Relaxed point defects in HgSn3SbP (P21/m)

Each is one defect in a periodic cell, named by the atoms that it adds and removes. Nearby atoms may have rearranged, and its site needn't be the most stable one. Unless it was free, the lattice is the bulk crystal's, which may come from another functional.

One interstitial B atom (BHg12P12Sb12Sn36), relaxed in r2SCAN with the lattice free:
73
Lattice="4.7633 0.0752 11.2206 7.3931 12.2706 0.0315 -7.2862 12.2076 0.0856" pbc="T T T"
Sn -2.085 9.24 0.129
Sn -1.97 5.096 0.223
Sn 5.299 9.128 0.204
Sn 5.427 13.272 0.287
Sn -1.61 13.559 0.322
Sn -1.945 17.432 0.338
P -3.033 11.517 1.255
P -3.118 7.16 1.463
P 4.151 7.176 1.53
P 4.237 11.227 1.469
P 4.284 15.321 1.513
P -3.009 15.384 1.595
Hg 0.569 9.226 2.049
Hg 0.556 1.072 2.141
Hg 0.589 5.149 2.105
Hg 0.701 13.336 2.224
Hg 0.63 17.376 2.177
Hg 0.647 21.414 2.246
Sn -4.603 11.332 3.425
Sn 2.514 7.131 3.643
Sn -1.364 7.18 3.602
Sn 2.639 11.302 3.606
Sn 2.621 15.36 3.638
Sn 2.563 3.112 3.656
Sn 6.081 11.194 3.679
Sn 6.085 15.412 3.697
Sn -1.229 19.492 3.727
Sn 2.587 19.469 3.662
Sn -1.275 15.361 3.778
Sn -1.049 11.265 3.903
Sb 4.291 5.181 5.045
Sb -3.07 9.25 4.958
Sb 4.336 13.31 5.032
Sb 4.207 9.205 5.06
Sb -3.003 13.256 5.08
Sb 4.307 17.411 5.067
Sb 0.539 7.116 6.207
Sb 7.904 11.297 6.208
Sb 7.901 15.362 6.268
Sb 0.605 19.409 6.311
Sb 0.55 11.252 6.449
Sb 0.601 15.306 6.381
Sn 2.295 5.074 7.595
Sn -1.217 9.092 7.642
Sn 6.193 9.254 7.609
Sn 2.524 13.31 7.585
Sn 9.733 13.264 7.608
Sn 6.161 5.191 7.661
Sn 2.257 9.086 7.653
Sn 6.269 13.3 7.704
Sn 6.196 17.396 7.682
Sn 2.373 21.495 7.655
Sn 2.322 17.364 7.754
Sn -1 13.312 7.948
Hg 4.243 23.55 9.014
Hg 4.219 3.107 9.163
Hg 4.229 7.195 9.222
Hg 4.254 11.209 9.168
Hg 4.34 15.364 9.201
Hg 4.228 19.391 9.309
P 7.92 9.26 9.737
P 0.431 9.03 9.838
P 8.017 13.29 9.796
P 8.045 17.304 9.792
P 0.656 17.431 9.898
P 0.797 13.461 9.96
Sn 6.79 7.263 11.041
Sn -1.272 10.633 11.021
Sn 6.84 11.281 11.043
Sn 6.901 15.314 11.055
Sn 6.851 19.218 11.111
B 0.425 12.107 11.208
Sn -0.46 15.428 11.235
